Relaxed point defects in Al3BO6 (Cm)

Each is one defect in a periodic cell, named by the atoms that it adds and removes. Nearby atoms may have rearranged, and its site needn't be the most stable one. Unless it was free, the lattice is the bulk crystal's, which may come from another functional.

One interstitial H atom (Al9B3HO18, net moment 1 μB), relaxed in r2SCAN with the lattice free:
31
Lattice="0 5.6385 0 0.0286 0 7.3934 7.5641 -8.4577 0.0678" pbc="T T T"
Al 5.767 -4.184 0.113
Al 5.767 -1.45 0.112
O 2.238 0.002 0.354
O 6.855 -2.817 0.618
O 6.765 -5.636 0.857
Al 0.82 0.002 1.373
Al 3.73 0.003 1.493
O 4.591 -4.024 1.666
O 4.591 -1.609 1.666
B 0.228 2.822 1.679
O 0.761 1.639 2.127
O 0.761 4.004 2.127
B 4.373 -2.817 2.484
O 2.61 0.002 2.844
O 3.017 -2.817 3.166
H 5.416 -5.635 3.671
Al 1.799 -1.387 3.736
Al 1.799 1.392 3.736
O 5.27 -2.817 3.809
O 0.683 0.002 4.26
O 0.795 2.822 4.444
Al 3.891 -2.817 5.005
Al 6.634 -2.817 5.011
O 2.913 -1.378 5.233
O 2.913 1.383 5.233
B 7.319 -5.636 5.39
O 6.778 -6.818 5.839
O 6.778 -4.454 5.839
Al 3.106 0.002 6.231
O 5.015 -2.817 6.426
O 4.658 0.002 7.122
